Relaxed structures from a DFT study of these cases:
- atomic O on the Al-terminated Al3Ta(110) surface; 1.4 O atoms/nm²
- subsurface interstitial O under the Al-terminated Al3Ta(110) surface; 1.4 O atoms/nm²
- inward diffusion of O at the Al-terminated Al3Ta(110) surface; 1.4 O atoms/nm²
- outward diffusion of O at the Al-terminated Al3Ta(110) surface; 1.4 O atoms/nm²
- the transition state for diffusion of O into the Al-terminated Al3Ta(110) surface; 1.4 O atoms/nm²

They can include metastable forms, forms that only their symmetry keeps from distorting, and reference structures, such as a clean host or a free molecule. Many lattices were held, and may come from another functional. Learned potentials proposed many of the starting structures, and made any amorphous part.

A slab (42 Al, 1 O and 12 Ta atoms), relaxed in rev-vdW-DF2 with the first 18 atoms held:
55
Lattice="8.5481 0 0 -4.2741 8.1571 0 0 0 24.4" pbc="T T F"
Al 2.137 1.359 5.5
Al 6.411 1.359 5.5
Al -2.137 4.079 5.5
Al 2.137 4.079 5.5
Al -2.137 6.798 5.5
Al 2.137 6.798 5.5
Ta 0 0 6.859
Al 4.274 0 6.859
Al 0 2.719 6.859
Ta 4.274 2.719 6.859
Ta 0 5.438 6.859
Al 4.274 5.438 6.859
Al 2.137 1.359 8.219
Al 6.411 1.359 8.219
Al -2.137 4.079 8.219
Al 2.137 4.079 8.219
Al -2.137 6.798 8.219
Al 2.137 6.798 8.219
Al 0 0 9.587
Ta 4.274 0 9.607
Ta 0.001 2.719 9.609
Al 4.276 2.719 9.589
Al 0 5.438 9.587
Ta 4.274 5.438 9.607
Al 2.136 1.36 10.948
Al 6.415 1.361 10.944
Al -2.133 4.077 10.944
Al 2.136 4.078 10.948
Al -2.139 6.798 10.944
Al 2.135 6.796 10.943
Al 4.275 0.001 12.312
Ta 8.543 0.002 12.306
Al 0.004 2.719 12.323
Ta 4.282 2.719 12.304
Ta -0.005 5.436 12.306
Al 4.275 5.436 12.312
Al 6.425 1.36 13.649
Al -2.124 4.077 13.649
Al -2.137 6.804 13.647
Al 2.137 6.791 13.647
Al 2.133 1.366 13.66
Al 2.133 4.071 13.661
Ta 4.275 0.025 15.007
Ta 4.276 5.413 15.007
Ta 0.038 2.719 15.074
Al 4.312 2.719 15.163
Al 0.01 5.469 15.219
Al 4.284 8.127 15.22
Al 2.187 1.215 16.323
Al 6.424 1.368 16.306
Al -2.123 4.07 16.305
Al 2.188 4.224 16.323
Al -2.156 6.742 16.293
Al 2.117 6.853 16.293
O 1.432 2.719 16.929

A slab (42 Al, 1 O and 12 Ta atoms), relaxed in rev-vdW-DF2 with the first 18 atoms held:
55
Lattice="8.5481 0 0 -4.2741 8.1571 0 0 0 24.4" pbc="T T F"
Al 2.137 1.359 5.5
Al 6.411 1.359 5.5
Al -2.137 4.079 5.5
Al 2.137 4.079 5.5
Al -2.137 6.798 5.5
Al 2.137 6.798 5.5
Ta 0 0 6.859
Al 4.274 0 6.859
Al 0 2.719 6.859
Ta 4.274 2.719 6.859
Ta 0 5.438 6.859
Al 4.274 5.438 6.859
Al 2.137 1.359 8.219
Al 6.411 1.359 8.219
Al -2.137 4.079 8.219
Al 2.137 4.079 8.219
Al -2.137 6.798 8.219
Al 2.137 6.798 8.219
Ta 4.274 0.002 9.598
Ta 0 2.717 9.598
Al 4.278 2.724 9.59
Al -0.014 5.438 9.577
Ta 4.272 5.438 9.623
Al -4.27 8.152 9.59
Al 2.136 1.367 10.939
Al 6.41 1.352 10.938
Al 2.136 4.086 10.934
Al 2.136 6.79 10.934
Al 6.399 4.081 10.956
Al -2.149 6.795 10.956
Ta 0.024 0.049 12.307
Al -0.052 2.731 12.302
Ta 4.298 2.67 12.307
Ta -0.046 5.438 12.281
Al -0.052 8.145 12.302
Al 4.256 5.438 12.429
Al 2.079 3.885 13.577
Al 2.079 6.991 13.577
Al 2.171 1.294 13.666
Al 6.445 1.424 13.666
Al -2.143 4.1 13.7
Al -2.143 6.775 13.7
O 2.966 5.438 13.832
Ta 4.34 0.008 15.036
Ta 0.066 2.709 15.036
Al 0.064 5.437 15.204
Al 4.324 2.726 15.26
Ta 4.426 5.437 15.337
Al -4.225 8.149 15.26
Al 2.199 1.347 16.316
Al 6.474 1.371 16.316
Al 2.162 4.031 16.388
Al -2.004 4.069 16.396
Al -2.004 6.805 16.396
Al 2.162 6.843 16.388

A slab (42 Al, 1 O and 12 Ta atoms), relaxed in rev-vdW-DF2 with the first 18 atoms held:
55
Lattice="8.5481 0 0 -4.2741 8.1571 0 0 0 24.4" pbc="T T F"
Al 2.137 1.359 5.5
Al 6.411 1.359 5.5
Al -2.137 4.079 5.5
Al 2.137 4.079 5.5
Al -2.137 6.798 5.5
Al 2.137 6.798 5.5
Ta 0 0 6.859
Al 4.274 0 6.859
Al 0 2.719 6.859
Ta 4.274 2.719 6.859
Ta 0 5.438 6.859
Al 4.274 5.438 6.859
Al 2.137 1.359 8.219
Al 6.411 1.359 8.219
Al -2.137 4.079 8.219
Al 2.137 4.079 8.219
Al -2.137 6.798 8.219
Al 2.137 6.798 8.219
Ta 4.27 0.004 9.617
Al 8.546 0.002 9.584
Ta 0.006 2.72 9.604
Al 4.266 2.722 9.566
Al 0.007 5.437 9.595
Ta 4.275 5.443 9.604
Al 2.133 1.361 10.938
Al 6.406 1.356 10.93
Al 6.397 4.065 10.943
Al 2.136 6.796 10.948
Al 2.16 4.077 10.975
Al -2.138 6.792 10.952
Al 0.008 2.708 12.304
Ta 4.274 2.669 12.27
Ta -0.005 5.438 12.326
Al 4.3 5.443 12.344
Al -0.007 8.143 12.344
Ta 4.254 8.154 12.297
Al 2.085 1.273 13.64
Al 6.386 1.352 13.643
Al -2.113 4.08 13.64
Al 2.057 4.066 13.705
Al -2.168 6.765 13.675
Al 2.148 6.771 13.666
O 3.759 3.486 14.225
Ta -0.004 2.718 15.001
Ta -0.01 8.144 15.072
Al -0.027 5.446 15.234
Ta 4.245 5.449 15.164
Al 4.256 8.146 15.193
Al 4.223 2.684 15.816
Al 2.058 1.339 16.292
Al 6.437 1.354 16.283
Al -2.101 4.067 16.319
Al -2.174 6.789 16.332
Al 2.116 6.79 16.331
Al 1.979 4.075 16.46

A slab (42 Al, 1 O and 12 Ta atoms), relaxed in rev-vdW-DF2 with the first 18 atoms held:
55
Lattice="8.5481 0 0 -4.2741 8.1571 0 0 0 24.4" pbc="T T F"
Al 2.137 1.359 5.5
Al 6.411 1.359 5.5
Al -2.137 4.079 5.5
Al 2.137 4.079 5.5
Al -2.137 6.798 5.5
Al 2.137 6.798 5.5
Ta 0 0 6.859
Al 4.274 0 6.859
Al 0 2.719 6.859
Ta 4.274 2.719 6.859
Ta 0 5.438 6.859
Al 4.274 5.438 6.859
Al 2.137 1.359 8.219
Al 6.411 1.359 8.219
Al -2.137 4.079 8.219
Al 2.137 4.079 8.219
Al -2.137 6.798 8.219
Al 2.137 6.798 8.219
Al 0.008 5.438 9.528
Ta 4.271 0 9.619
Al 8.545 0 9.593
Ta -0.003 2.719 9.619
Al 4.27 2.72 9.593
Ta 4.288 5.438 9.619
Al 2.147 4.074 10.942
Al 6.403 4.061 10.946
Al -2.146 6.815 10.946
Al 2.147 6.802 10.942
Al 2.146 1.355 10.952
Al 6.42 1.364 10.952
Ta -0.026 5.438 12.185
Ta 4.273 2.733 12.341
Ta 4.273 8.143 12.341
Al 4.331 0.009 12.36
Al 0.057 2.71 12.36
Al 4.303 5.438 12.359
Al 2.14 1.285 13.675
Al 6.414 1.433 13.675
Al -2.078 4.097 13.668
Al -2.078 6.778 13.668
Al 2.269 3.881 13.799
O 1.335 5.438 13.766
Al 2.269 6.994 13.798
Ta 4.293 0.069 15.099
Ta 0.019 2.649 15.1
Ta 4.403 5.437 15.117
Al 4.338 2.741 15.339
Al 0.136 5.437 15.27
Al -4.21 8.134 15.339
Al 6.463 1.329 16.342
Al 2.188 1.388 16.342
Al -2.049 4.072 16.315
Al -2.049 6.803 16.315
Al 2.199 4.089 16.451
Al 2.199 6.786 16.45

A slab (42 Al, 1 O and 12 Ta atoms), relaxed in rev-vdW-DF2 with the first 18 atoms held:
55
Lattice="8.5481 0 0 -4.2741 8.1571 0 0 0 24.4" pbc="T T F"
Al 2.137 1.359 5.5
Al 6.411 1.359 5.5
Al -2.137 4.079 5.5
Al 2.137 4.079 5.5
Al -2.137 6.798 5.5
Al 2.137 6.798 5.5
Ta 0 0 6.859
Al 4.274 0 6.859
Al 0 2.719 6.859
Ta 4.274 2.719 6.859
Ta 0 5.438 6.859
Al 4.274 5.438 6.859
Al 2.137 1.359 8.219
Al 6.411 1.359 8.219
Al -2.137 4.079 8.219
Al 2.137 4.079 8.219
Al -2.137 6.798 8.219
Al 2.137 6.798 8.219
Ta 4.281 0.003 9.596
Al 8.534 0.004 9.58
Ta -0.003 2.721 9.613
Al 4.275 2.723 9.598
Al -0.001 5.439 9.583
Ta 4.271 5.442 9.614
Al 2.102 4.051 10.934
Al -2.109 6.808 10.896
Al 2.144 1.347 10.958
Al 6.411 1.373 10.952
Al 6.387 4.102 10.977
Al 2.139 6.804 10.957
Ta -0.02 0.049 12.263
Al 4.286 0.012 12.307
Al -0.009 2.718 12.338
Ta 4.269 2.717 12.337
Ta -0.016 5.422 12.31
Al 4.097 5.378 12.292
O 4.944 6.501 13.44
Al 6.438 1.31 13.667
Al 2.14 1.355 13.662
Al 6.44 3.979 13.691
Al 2.129 4.065 13.688
Al -1.859 6.744 13.708
Al 2.081 6.792 13.689
Ta 0 8.139 15.048
Ta 0.006 2.656 15.07
Ta 4.267 5.395 15.172
Al 4.255 2.696 15.263
Al 0.006 5.381 15.266
Al 4.225 8.149 15.491
Al 2.14 1.327 16.338
Al 6.369 1.348 16.337
Al 6.408 4.06 16.337
Al 2.123 4.025 16.358
Al -2.119 6.784 16.376
Al 2.105 6.757 16.352

A slab (42 Al, 1 O and 12 Ta atoms), relaxed in rev-vdW-DF2 with the first 18 atoms held:
55
Lattice="8.5481 0 0 -4.2741 8.1571 0 0 0 24.4" pbc="T T F"
Al 2.137 1.359 5.5
Al 6.411 1.359 5.5
Al -2.137 4.079 5.5
Al 2.137 4.079 5.5
Al -2.137 6.798 5.5
Al 2.137 6.798 5.5
Ta 0 0 6.859
Al 4.274 0 6.859
Al 0 2.719 6.859
Ta 4.274 2.719 6.859
Ta 0 5.438 6.859
Al 4.274 5.438 6.859
Al 2.137 1.359 8.219
Al 6.411 1.359 8.219
Al -2.137 4.079 8.219
Al 2.137 4.079 8.219
Al -2.137 6.798 8.219
Al 2.137 6.798 8.219
Al 0.026 0.009 9.598
Ta 4.262 0 9.632
Ta -0.014 2.728 9.577
Al 4.337 2.732 9.6
Al -0.007 5.434 9.603
Ta 4.272 5.444 9.626
Al 2.216 1.406 10.817
Al 2.116 6.777 10.939
Al 6.441 1.343 10.971
Al -2.116 4.071 10.972
Al 2.149 4.076 10.963
Al -2.131 6.769 10.961
Ta 0.024 5.42 12.342
Ta 4.221 8.018 12.318
O 1.355 1.398 12.407
Al 0.011 2.704 12.389
Ta 4.352 2.728 12.351
Al 4.298 5.378 12.351
Al 0.018 8.152 12.352
Al 6.454 1.358 13.698
Al -2.11 4.083 13.706
Al 2.157 4.11 13.687
Al -2.123 6.779 13.691
Al 2.129 6.794 13.695
Al 2.301 1.48 13.927
Ta 4.285 0.019 15.065
Ta 4.289 5.472 15.075
Ta -0.007 2.776 15.192
Al 0.034 0.038 15.291
Al 4.326 2.752 15.316
Al 0.018 5.468 15.29
Al 2.167 4.115 16.347
Al -2.131 6.827 16.346
Al 2.167 6.834 16.336
Al 6.418 1.368 16.356
Al -2.118 4.119 16.362
Al 2.13 1.371 16.478

A slab (42 Al, 1 O and 12 Ta atoms), relaxed in rev-vdW-DF2 with the first 18 atoms held:
55
Lattice="8.5481 0 0 -4.2741 8.1571 0 0 0 24.4" pbc="T T F"
Al 2.137 1.359 5.5
Al 6.411 1.359 5.5
Al -2.137 4.079 5.5
Al 2.137 4.079 5.5
Al -2.137 6.798 5.5
Al 2.137 6.798 5.5
Ta 0 0 6.859
Al 4.274 0 6.859
Al 0 2.719 6.859
Ta 4.274 2.719 6.859
Ta 0 5.438 6.859
Al 4.274 5.438 6.859
Al 2.137 1.359 8.219
Al 6.411 1.359 8.219
Al -2.137 4.079 8.219
Al 2.137 4.079 8.219
Al -2.137 6.798 8.219
Al 2.137 6.798 8.219
Ta 0.021 8.099 9.532
Al 8.53 0.001 9.583
Al 4.4 2.719 9.646
Ta 0.012 2.756 9.618
Al 0.012 5.448 9.597
Ta 4.267 5.429 9.627
Al -2.158 6.823 10.937
Al 2.13 6.874 10.949
Al 1.835 1.428 10.983
O 3.631 1.444 10.997
Al 6.497 1.434 10.966
Al -2.15 4.144 10.991
Al 2.118 4.198 10.991
Al 4.411 0.156 12.302
Ta -0.006 5.598 12.33
Ta 0.007 0.118 12.353
Al -0.017 2.871 12.379
Al 4.288 5.579 12.355
Ta 4.291 2.935 12.469
Al 2.11 1.524 13.744
Al 6.415 1.522 13.686
Al -2.129 4.242 13.699
Al 2.115 4.23 13.692
Al 2.15 6.936 13.69
Al -2.118 6.964 13.659
Ta 4.271 0.171 15.014
Ta -0.004 2.879 15.094
Ta 4.274 5.597 15.075
Al 0.004 0.156 15.305
Al 4.281 2.888 15.319
Al 0.004 5.607 15.261
Al 6.409 1.514 16.328
Al -2.128 4.249 16.34
Al 2.136 4.245 16.337
Al -2.13 6.963 16.308
Al 2.13 6.962 16.328
Al 2.143 1.518 16.357

A slab (42 Al, 1 O and 12 Ta atoms), relaxed in rev-vdW-DF2 with the first 18 atoms held:
55
Lattice="8.5481 0 0 -4.2741 8.1571 0 0 0 24.4" pbc="T T F"
Al 2.137 1.359 5.5
Al 6.411 1.359 5.5
Al -2.137 4.079 5.5
Al 2.137 4.079 5.5
Al -2.137 6.798 5.5
Al 2.137 6.798 5.5
Ta 0 0 6.859
Al 4.274 0 6.859
Al 0 2.719 6.859
Ta 4.274 2.719 6.859
Ta 0 5.438 6.859
Al 4.274 5.438 6.859
Al 2.137 1.359 8.219
Al 6.411 1.359 8.219
Al -2.137 4.079 8.219
Al 2.137 4.079 8.219
Al -2.137 6.798 8.219
Al 2.137 6.798 8.219
Al 0.01 0 9.595
Ta 4.302 0 9.604
Ta -0.009 2.703 9.626
Al 4.254 2.734 9.584
Al -0.02 5.423 9.584
Ta 4.265 5.454 9.626
Al 2.175 1.368 10.943
Al 6.357 1.389 10.923
Al -2.131 4.082 10.95
Al 2.143 4.074 10.95
Al -2.1 6.789 10.943
Al 2.083 6.767 10.924
Ta 0.209 0 12.312
Al 4.204 0 12.338
Al 0.026 2.714 12.332
Ta 4.298 2.74 12.316
Ta 0.024 5.417 12.316
Al 4.3 5.442 12.332
O 2.383 8.156 12.456
Al 2.167 1.364 13.668
Al 6.319 1.434 13.734
Al -2.123 4.103 13.651
Al 2.152 4.053 13.651
Al 2.045 6.723 13.735
Al -2.107 6.793 13.668
Ta -0.013 2.704 15.029
Ta 4.261 5.452 15.029
Ta 4.27 -0.001 15.091
Al 0.033 -0.001 15.271
Al 4.257 2.73 15.277
Al -0.018 5.426 15.277
Al 6.43 1.348 16.337
Al 2.139 1.37 16.317
Al 2.127 4.089 16.292
Al 6.401 4.066 16.292
Al -2.135 6.786 16.317
Al 2.156 6.808 16.337

A slab (42 Al, 1 O and 12 Ta atoms), relaxed in rev-vdW-DF2 with the first 18 atoms held:
55
Lattice="8.5481 0 0 -4.2741 8.1571 0 0 0 24.4" pbc="T T F"
Al 2.137 1.359 5.5
Al 6.411 1.359 5.5
Al -2.137 4.079 5.5
Al 2.137 4.079 5.5
Al -2.137 6.798 5.5
Al 2.137 6.798 5.5
Ta 0 0 6.859
Al 4.274 0 6.859
Al 0 2.719 6.859
Ta 4.274 2.719 6.859
Ta 0 5.438 6.859
Al 4.274 5.438 6.859
Al 2.137 1.359 8.219
Al 6.411 1.359 8.219
Al -2.137 4.079 8.219
Al 2.137 4.079 8.219
Al -2.137 6.798 8.219
Al 2.137 6.798 8.219
Ta 4.275 0 9.61
Ta 0 2.719 9.604
Al 4.272 2.716 9.595
Al -0.001 5.439 9.584
Ta 4.275 5.433 9.605
Al -4.273 8.156 9.584
Al 2.139 1.36 10.948
Al -2.136 4.077 10.939
Al 2.135 4.079 10.939
Al 2.135 6.798 10.944
Al 6.409 1.361 10.952
Al -2.134 6.799 10.951
Ta -0.003 0.005 12.29
Al -0.004 2.724 12.307
Ta 4.277 2.718 12.335
Ta -0.003 5.438 12.299
Al 4.28 5.44 12.304
Al 0.005 8.155 12.335
Al 2.115 1.351 13.648
Al -2.123 4.096 13.633
Al 2.15 4.077 13.628
Al 6.4 1.375 13.674
Al -2.129 6.806 13.675
Al 2.116 6.798 13.653
Ta 0.063 2.756 15.017
Ta 4.257 5.442 14.991
Ta 4.274 0.024 15.054
Al 4.274 8.14 15.111
Al -0.037 5.495 15.233
Al 4.36 2.794 15.266
Al 2.105 4.194 16.24
Al 6.581 1.4 16.318
Al -2.112 4.106 16.287
Al 2.138 6.876 16.295
Al -2.211 6.788 16.356
Al 1.905 1.31 16.471
O 3.668 1.597 16.453

A slab (42 Al, 1 O and 12 Ta atoms), relaxed in rev-vdW-DF2 with the first 18 atoms held:
55
Lattice="8.5481 0 0 -4.2741 8.1571 0 0 0 24.4" pbc="T T F"
Al 2.137 1.359 5.5
Al 6.411 1.359 5.5
Al -2.137 4.079 5.5
Al 2.137 4.079 5.5
Al -2.137 6.798 5.5
Al 2.137 6.798 5.5
Ta 0 0 6.859
Al 4.274 0 6.859
Al 0 2.719 6.859
Ta 4.274 2.719 6.859
Ta 0 5.438 6.859
Al 4.274 5.438 6.859
Al 2.137 1.359 8.219
Al 6.411 1.359 8.219
Al -2.137 4.079 8.219
Al 2.137 4.079 8.219
Al -2.137 6.798 8.219
Al 2.137 6.798 8.219
Ta 4.279 0 9.598
Al 8.543 0 9.575
Ta -0.001 2.724 9.611
Al 4.274 2.717 9.595
Al -0.001 5.441 9.597
Ta 4.273 5.433 9.613
Al 2.146 1.34 10.928
Al 6.415 1.363 10.938
Al -2.128 6.816 10.942
Al 2.141 6.794 10.94
Al 2.125 4.065 10.955
Al 6.399 4.093 10.954
Al 4.345 0.001 12.311
Ta 8.531 0 12.262
Al -0.055 2.731 12.32
Ta 4.273 2.705 12.334
Al 4.232 5.428 12.323
Ta -0.004 5.455 12.337
Al 2.075 1.489 13.555
Al -2.193 6.685 13.59
Al 6.449 1.353 13.668
Al 6.417 4.04 13.673
Al 2.142 4.121 13.67
Al 2.175 6.803 13.667
O 2.406 0.03 14.64
Ta 0.037 2.751 15.048
Ta 4.309 5.403 15.052
Ta 0.164 8.154 15.108
Al 4.257 8.153 15.223
Al 4.29 2.695 15.26
Al 0.006 5.46 15.264
Al 6.491 1.371 16.332
Al -2.108 4.066 16.312
Al 2.163 4.069 16.305
Al 2.216 6.779 16.332
Al 2.124 1.307 16.394
Al -2.165 6.803 16.438
